Relaxed structures: C2/m TiO(20-1) on Fm-3m TaN(100)

3 cells of TiO(20-1) on 8 of TaN(100), with [1-32] along [001]; the film is strained by +0.2% and −1.1% in the plane and +0.1% along its normal. The learned potential PET-MAD placed the film on the substrate, for up to three pairs of terminations. DFT then relaxed up to 6 Å on each side of the interface, with the rest of the substrate held and the rest of the film rigid, and the same atoms of each slab alone.

The interface (48 N, 45 O, 48 Ta and 45 Ti atoms), relaxed in r2SCAN+rVV10:
186
Lattice="6.2063 6.2063 0 -6.2063 6.2063 0 0 0 38.4" pbc="T T F"
N -0.277 3.003 7.007
N 2.826 3.003 7.007
N -3.381 6.106 7.007
N -0.277 6.106 7.007
N 2.826 6.106 7.007
N 5.929 6.106 7.007
N -0.277 9.209 7.007
N 2.826 9.209 7.007
Ta 1.272 1.448 7.369
Ta -1.831 4.551 7.369
Ta 1.272 4.551 7.369
Ta 4.376 4.551 7.369
Ta -1.831 7.654 7.369
Ta 1.272 7.654 7.369
Ta 4.376 7.654 7.369
Ta 1.272 10.757 7.369
Ta -0.238 3.025 9.294
Ta 2.865 3.025 9.294
Ta -3.341 6.128 9.294
Ta -0.238 6.128 9.294
Ta 2.865 6.128 9.294
Ta 5.969 6.128 9.294
Ta -0.238 9.231 9.294
Ta 2.865 9.231 9.294
N 1.314 1.476 9.545
N -1.789 4.58 9.545
N 1.314 4.58 9.545
N 4.418 4.579 9.545
N -1.789 7.683 9.545
N 1.314 7.683 9.545
N 4.418 7.683 9.545
N 1.314 10.786 9.545
N -0.301 3.011 11.549
N 2.802 3.011 11.549
N -3.404 6.114 11.549
N -0.301 6.114 11.549
N 2.802 6.114 11.549
N 5.905 6.114 11.549
N -0.301 9.217 11.549
N 2.802 9.217 11.549
Ta 1.259 1.462 11.76
Ta -1.844 4.565 11.76
Ta 1.259 4.565 11.76
Ta 4.362 4.565 11.76
Ta -1.844 7.668 11.76
Ta 1.259 7.668 11.76
Ta 4.362 7.668 11.76
Ta 1.259 10.771 11.76
Ta 6.013 6.137 13.744
Ta 2.973 6.282 13.73
Ta -0.165 9.399 13.718
Ta -0.222 3.2 13.795
Ta -0.198 5.982 13.843
Ta -3.362 6.327 13.756
Ta -3.275 9.112 13.797
Ta 2.856 9.163 13.776
N -1.963 4.641 13.855
N 1.54 4.608 13.857
N -1.581 7.687 13.88
N 1.221 7.657 13.908
N 4.408 4.616 14.044
N 1.217 1.575 14.056
N 4.532 7.769 14.074
N 1.404 10.863 14.07
N -0.225 3.024 16.04
N 2.841 3.087 15.956
Ta -1.712 4.615 15.994
Ta 1.246 4.625 15.99
N -3.319 6.148 16.017
N 5.979 6.121 15.979
N 2.85 6.171 15.995
Ta -1.829 7.72 16.036
N -0.231 9.26 16
N 2.912 9.3 15.954
N -0.221 6.215 16.078
Ta 1.354 7.776 16.099
Ta 1.304 1.478 16.301
Ta 4.437 4.615 16.305
Ta 4.444 7.683 16.304
Ta 1.305 10.826 16.319
Ta 2.917 3.057 18.139
N -1.735 4.67 18.104
N 1.292 4.661 18.113
N -1.72 7.674 18.129
Ta 2.916 9.228 18.143
N 1.279 7.675 18.169
Ta -0.241 3.135 18.301
Ta -3.321 6.125 18.253
Ta 2.911 6.101 18.261
Ta 5.98 6.37 18.295
Ta -0.269 9.33 18.382
N 1.366 1.571 18.641
N 1.339 10.794 18.649
N 4.448 4.653 18.712
N 4.409 7.734 18.684
Ta -0.239 6.168 18.814
Ti 1.814 2 20.639
Ti 1.967 10.159 20.623
Ti 3.852 3.977 20.678
Ti 4.025 8.178 20.686
Ti -0.137 4.291 21.042
O -4.39 6.06 21.044
Ti -0.135 7.992 20.996
O 1.896 8.145 21.047
O 1.844 4.091 21.055
Ti -2.366 6.124 21.116
Ti 1.986 6.135 21.105
O -2.251 4.058 21.17
O 4.062 6.056 21.199
O -2.305 8.162 21.165
Ti -0.1 12.142 21.212
Ti -0.058 1.98 23.013
O 4.065 8.153 23.046
O 1.835 1.971 23.056
O -0.319 4.06 23.135
Ti -0.097 6.112 23.085
O -0.328 8.137 23.12
O -2.167 10.232 23.096
Ti -0.045 10.176 23.058
O 1.852 10.208 23.092
O -2.235 6.1 23.163
O 1.871 6.108 23.171
O 5.934 6.085 23.201
Ti -2.429 4 23.257
Ti 3.83 6.08 23.26
Ti -2.446 8.2 23.261
O -0.249 1.957 25.117
O -0.247 10.234 25.148
Ti 1.87 1.966 25.159
Ti -0.339 4.012 25.226
Ti 3.869 4.023 25.192
Ti -2.336 6.096 25.202
O -0.251 6.092 25.165
Ti 1.862 6.095 25.194
Ti 5.898 6.095 25.223
Ti -0.337 8.175 25.231
Ti 3.873 8.166 25.18
Ti 1.877 10.222 25.17
O 1.771 4.028 25.261
O -4.42 6.096 25.259
O 1.775 8.162 25.262
Ti -2.294 4.025 27.134
Ti 3.912 6.093 27.134
Ti -2.294 8.162 27.134
O 1.795 1.962 27.249
O -0.303 4.015 27.249
O 3.801 4.024 27.244
O -2.405 6.093 27.244
O 1.795 6.099 27.249
O 5.904 6.084 27.249
O -0.303 8.153 27.249
O 3.801 8.162 27.244
O 1.795 10.237 27.249
Ti 1.685 4.03 27.366
Ti -4.521 6.099 27.366
Ti 1.685 8.168 27.366
O -2.348 4.027 29.245
O 3.859 6.096 29.245
O -2.348 8.165 29.245
O -0.322 1.954 29.335
Ti 1.795 1.951 29.336
Ti -0.264 4.022 29.33
Ti 3.76 4.027 29.328
Ti -2.446 6.096 29.328
O -0.322 6.092 29.335
Ti 1.795 6.089 29.336
Ti 5.942 6.09 29.33
Ti -0.264 8.159 29.33
Ti 3.76 8.165 29.328
O -0.322 10.229 29.335
Ti 1.795 10.226 29.336
Ti -0.457 1.946 31.306
Ti 1.897 4.031 31.272
Ti -4.309 6.1 31.272
Ti -0.457 6.084 31.306
Ti 1.897 8.168 31.272
Ti -0.457 10.221 31.306
O 1.616 1.952 31.405
O -0.217 4.023 31.416
O 3.846 4.022 31.374
O -2.36 6.091 31.374
O 1.615 6.09 31.405
O 5.989 6.092 31.416
O -0.217 8.161 31.416
O 3.846 8.16 31.374
O 1.615 10.227 31.405

The strained slab of C2/m TiO(20-1) alone (45 O and 45 Ti atoms), relaxed in r2SCAN+rVV10:
90
Lattice="6.2063 6.2063 0 -6.2063 6.2063 0 0 0 24" pbc="T T F"
O -2.145 3.965 6.743
O 1.922 3.964 6.687
O -4.285 6.034 6.687
O 4.06 6.034 6.744
O -2.145 8.103 6.743
O 1.922 8.103 6.687
Ti -0.078 3.964 7.09
Ti -2.163 6.034 7.06
Ti 1.931 6.034 7.098
Ti -4.273 8.103 7.1
Ti -0.078 8.103 7.09
Ti 4.042 8.103 7.06
Ti -2.164 10.171 7.06
Ti 1.933 10.172 7.1
Ti -0.079 12.24 7.09
Ti -0.051 1.896 8.874
Ti -2.272 3.965 8.919
Ti -0.051 6.034 8.873
Ti 3.934 6.034 8.92
Ti -2.272 8.102 8.919
Ti -0.052 10.171 8.874
O -2.19 6.034 9.048
O 1.943 6.034 9.049
O -4.264 8.103 9.049
O 4.015 8.102 9.049
O -2.191 10.171 9.049
O 1.943 10.172 9.049
O -0.181 3.965 9.092
O 6.025 6.034 9.092
O -0.181 8.103 9.092
O -0.156 1.896 11.009
O -0.156 6.033 11.009
O -0.156 10.171 11.009
Ti -0.231 3.965 11.134
O 1.875 3.967 11.146
Ti 3.961 3.965 11.094
O -4.331 6.036 11.146
Ti -2.245 6.034 11.094
Ti 1.968 6.035 11.068
Ti 5.976 6.033 11.134
Ti -4.239 8.104 11.069
Ti -0.231 8.102 11.134
O 1.875 8.105 11.146
Ti 3.962 8.102 11.094
Ti 1.968 10.173 11.069
Ti -2.188 3.965 13.023
Ti 4.018 6.034 13.023
Ti -2.188 8.103 13.023
O 1.901 1.902 13.138
O -0.197 3.956 13.138
O 3.907 3.965 13.133
O -2.3 6.034 13.133
O 1.901 6.04 13.138
O 6.01 6.024 13.138
O -0.197 8.093 13.138
O 3.907 8.102 13.133
O 1.901 10.177 13.138
Ti 1.791 3.971 13.255
Ti -4.415 6.039 13.255
Ti 1.791 8.108 13.255
O -2.242 3.967 15.134
O 3.965 6.036 15.134
O -2.242 8.105 15.134
O -0.216 1.895 15.224
Ti -0.158 3.962 15.219
Ti 3.866 3.968 15.217
Ti -2.341 6.036 15.217
O -0.216 6.032 15.224
Ti 1.901 6.029 15.225
Ti -4.305 8.098 15.225
Ti -0.158 8.1 15.219
Ti 3.866 8.105 15.217
O -0.216 10.17 15.224
Ti 1.901 10.166 15.225
Ti -0.158 12.237 15.219
Ti -0.351 1.887 17.195
Ti 2.003 3.971 17.161
Ti -4.203 6.04 17.161
Ti -0.351 6.024 17.195
Ti 2.003 8.109 17.161
Ti -0.351 10.162 17.195
O 1.721 1.892 17.294
O -0.111 3.963 17.305
O 3.952 3.962 17.262
O -2.254 6.031 17.262
O 1.721 6.03 17.294
O -0.111 8.101 17.305
O 3.952 8.1 17.262
O 1.721 10.168 17.294
O -0.111 12.238 17.305

The interface (48 N, 45 O, 48 Ta and 45 Ti atoms), relaxed in r2SCAN+rVV10:
186
Lattice="6.2063 6.2063 0 -6.2063 6.2063 0 0 0 38.4" pbc="T T F"
N -0.277 3.003 6.998
N 2.826 3.003 6.998
N -3.381 6.106 6.998
N -0.277 6.106 6.998
N 2.826 6.106 6.998
N 5.929 6.106 6.998
N -0.277 9.209 6.998
N 2.826 9.209 6.998
Ta 1.272 1.448 7.359
Ta -1.831 4.551 7.359
Ta 1.272 4.551 7.359
Ta 4.376 4.551 7.359
Ta -1.831 7.654 7.359
Ta 1.272 7.654 7.359
Ta 4.376 7.654 7.359
Ta 1.272 10.757 7.359
Ta -0.238 3.025 9.285
Ta 2.865 3.025 9.285
Ta -3.341 6.128 9.285
Ta -0.238 6.128 9.285
Ta 2.865 6.128 9.285
Ta 5.969 6.128 9.285
Ta -0.238 9.231 9.285
Ta 2.865 9.231 9.285
N 1.314 1.476 9.536
N -1.789 4.58 9.536
N 1.314 4.58 9.536
N 4.418 4.579 9.536
N -1.789 7.683 9.536
N 1.314 7.683 9.536
N 4.418 7.683 9.536
N 1.314 10.786 9.536
N -0.301 3.011 11.54
N 2.802 3.011 11.54
N -3.404 6.114 11.54
N -0.301 6.114 11.54
N 2.802 6.114 11.54
N 5.905 6.114 11.54
N -0.301 9.217 11.54
N 2.802 9.217 11.54
Ta 1.259 1.462 11.751
Ta -1.844 4.565 11.751
Ta 1.259 4.565 11.751
Ta 4.362 4.565 11.751
Ta -1.844 7.668 11.751
Ta 1.259 7.668 11.751
Ta 4.362 7.668 11.751
Ta 1.259 10.771 11.751
Ta -0.078 0.1 13.711
Ta -0.098 3.076 13.726
Ta 3.029 3.149 13.721
Ta -3.183 3.184 13.712
Ta -3.224 6.187 13.715
Ta 2.99 6.224 13.72
Ta -0.076 6.313 13.713
Ta -0.096 9.287 13.715
N 1.423 4.673 13.945
N -1.612 4.696 14.02
N 4.581 4.699 13.952
N -1.696 7.768 14.008
N 4.51 7.784 14.031
N 1.403 10.881 14.019
N 1.497 1.588 14.058
N 1.496 7.806 14.053
N -0.13 6.292 15.91
N 6.068 6.288 15.943
N -0.114 3.041 15.954
N -3.242 6.143 16.024
N -0.158 9.248 15.96
N 2.971 9.382 16.008
N 2.977 3.171 16.052
Ta 1.318 4.675 16.138
Ta 4.616 4.667 16.137
N 2.968 6.156 16.058
Ta -1.598 4.661 16.211
Ta -1.737 7.738 16.242
Ta 1.33 10.863 16.223
Ta 1.465 1.548 16.274
Ta 1.456 7.774 16.261
Ta 4.466 7.77 16.255
Ta -0.145 6.169 18.128
Ta 6.137 6.221 18.142
Ta -0.079 9.276 18.14
Ta -0.206 3.113 18.152
N 1.49 4.662 18.241
N 4.496 4.667 18.234
Ta -3.215 6.342 18.169
Ta 2.976 9.219 18.152
Ta 2.983 3.037 18.272
Ta 3 6.316 18.284
N -1.728 4.666 18.493
N -1.617 7.782 18.539
N 1.459 10.863 18.5
N 1.372 1.611 18.648
N 4.578 7.752 18.608
N 1.373 7.739 18.658
Ti -1.167 4.792 20.531
Ti 1.034 6.865 20.535
Ti 1.018 10.993 20.488
Ti 1.061 2.631 20.551
O 2.997 6.595 20.623
Ti 4.972 6.807 20.642
O -3.199 9.081 20.602
Ti -1.244 8.927 20.73
O -3.193 4.842 20.882
O -0.986 2.652 20.977
O 0.765 4.757 21.03
O -0.972 6.899 20.999
O 0.833 8.923 21.023
O -0.939 10.957 20.99
O -5.414 6.839 21.051
O 1.027 2.699 22.755
Ti -3.063 4.78 22.839
O 1.027 6.844 22.752
Ti 3.161 6.813 22.802
Ti -3.042 8.935 22.806
O 1.019 10.983 22.788
Ti -1.067 2.71 22.928
Ti 0.951 4.773 22.935
O -3.137 6.864 22.944
O 3.072 8.894 22.92
Ti -1.076 10.988 22.949
O 3.048 4.772 22.954
Ti -5.231 6.832 22.979
Ti -1.065 6.841 22.953
Ti 0.981 8.92 22.958
Ti -1.01 4.771 24.813
Ti 5.192 6.849 24.81
Ti -1.01 8.912 24.809
O 3.089 6.842 24.923
O -3.113 8.914 24.926
O -1.157 2.704 24.986
O -3.127 4.775 24.952
O 0.965 4.772 24.968
O -5.241 6.847 24.981
O -1.155 6.844 24.994
O 0.966 8.911 24.972
O -1.163 10.985 24.99
Ti 2.923 4.774 25.081
Ti -3.273 6.847 25.072
Ti 2.931 8.911 25.056
O -1.132 4.779 26.94
O 5.075 6.847 26.94
O -1.132 8.916 26.94
Ti -1.185 2.709 27.027
Ti -3.211 4.773 27.009
Ti 0.964 4.775 26.988
Ti -5.242 6.844 26.988
Ti -1.185 6.846 27.027
Ti 2.995 6.842 27.009
Ti -3.211 8.911 27.009
Ti 0.964 8.913 26.988
Ti -1.185 10.984 27.027
O 0.915 2.707 27.058
O 0.915 6.845 27.058
O 0.915 10.982 27.058
O 0.939 4.774 29.047
O -5.268 6.843 29.047
O 0.939 8.912 29.047
O -1.146 2.708 29.064
O -3.217 4.777 29.054
O -1.146 6.846 29.064
O 2.99 6.845 29.054
O -3.217 8.914 29.054
O -1.146 10.984 29.064
Ti 0.858 2.706 29.191
Ti 3.048 4.778 29.159
Ti -3.158 6.847 29.159
Ti 0.858 6.844 29.191
Ti 3.048 8.916 29.159
Ti 0.858 10.982 29.191
Ti -1.148 2.706 31.011
Ti -1.148 6.844 31.011
Ti -1.148 10.981 31.011
Ti -3.196 4.78 31.055
Ti 0.886 4.768 31.06
Ti -5.32 6.837 31.06
Ti 3.01 6.848 31.055
Ti -3.196 8.917 31.055
Ti 0.886 8.905 31.06
O -1.117 4.777 31.401
O 2.95 4.78 31.389
O -3.257 6.849 31.389
O 5.089 6.845 31.401
O -1.117 8.914 31.401
O 2.95 8.918 31.389

The strained slab of C2/m TiO(20-1) alone (45 O and 45 Ti atoms), relaxed in r2SCAN+rVV10:
90
Lattice="6.2063 6.2063 0 -6.2063 6.2063 0 0 0 24" pbc="T T F"
O -0.942 2.794 6.707
O -3.188 4.863 6.716
O 0.834 4.863 6.683
O -5.373 6.932 6.683
O -0.941 6.932 6.707
O 3.018 6.932 6.716
O -3.188 9.001 6.716
O 0.833 9.001 6.684
O -0.941 11.069 6.707
Ti 1.121 2.794 6.807
Ti 1.121 6.931 6.807
Ti 1.121 11.07 6.807
Ti -1.26 4.863 6.875
Ti 4.947 6.932 6.875
Ti -1.26 9.001 6.875
Ti -1.146 2.794 8.792
O 0.96 2.794 8.797
Ti -3.116 4.863 8.762
Ti 0.892 4.863 8.763
Ti -5.315 6.932 8.763
Ti -1.146 6.931 8.792
O 0.961 6.932 8.797
Ti 3.09 6.932 8.762
Ti -3.116 9 8.762
Ti 0.891 9.001 8.763
Ti -1.146 11.069 8.792
O 0.961 11.069 8.797
O 2.981 4.863 8.897
O -3.226 6.932 8.897
O 2.98 9.001 8.897
Ti -1.06 4.863 10.724
Ti 5.146 6.932 10.724
Ti -1.06 9.001 10.724
O -1.248 2.794 10.863
O -3.153 4.863 10.865
O 0.898 4.862 10.854
O -5.308 6.931 10.854
O -1.248 6.932 10.863
O 3.053 6.931 10.865
O -3.153 9 10.865
O 0.898 9 10.854
O -1.248 11.069 10.863
Ti 2.846 4.862 11.02
Ti -3.36 6.931 11.02
Ti 2.846 9 11.02
O -1.188 4.865 12.846
O 5.018 6.934 12.846
O -1.188 9.003 12.846
Ti -1.241 2.796 12.933
Ti -3.268 4.86 12.915
Ti 0.908 4.862 12.895
Ti -5.298 6.931 12.895
Ti -1.241 6.933 12.933
Ti 2.938 6.929 12.915
Ti -3.268 8.997 12.915
Ti 0.908 8.999 12.895
Ti -1.241 11.071 12.933
O 0.858 2.794 12.965
O 0.858 6.932 12.965
O 0.858 11.069 12.965
O -1.202 2.795 14.97
O -3.273 4.863 14.96
O 0.882 4.861 14.954
O -5.324 6.93 14.954
O -1.202 6.933 14.97
O 2.933 6.932 14.96
O -3.273 9.001 14.96
O 0.882 8.999 14.954
O -1.202 11.07 14.97
Ti 0.801 2.793 15.098
Ti 2.992 4.865 15.065
Ti -3.214 6.934 15.065
Ti 0.801 6.931 15.098
Ti 2.992 9.002 15.065
Ti 0.801 11.068 15.098
Ti -1.204 2.793 16.918
Ti -1.204 6.931 16.918
Ti -1.204 11.068 16.918
Ti -3.253 4.867 16.962
Ti 0.83 4.855 16.966
Ti -5.376 6.923 16.966
Ti 2.954 6.935 16.962
Ti -3.253 9.004 16.962
Ti 0.83 8.992 16.966
O -1.173 4.864 17.308
O 2.893 4.867 17.296
O -3.313 6.936 17.296
O 5.033 6.932 17.308
O -1.173 9.001 17.308
O 2.893 9.005 17.296
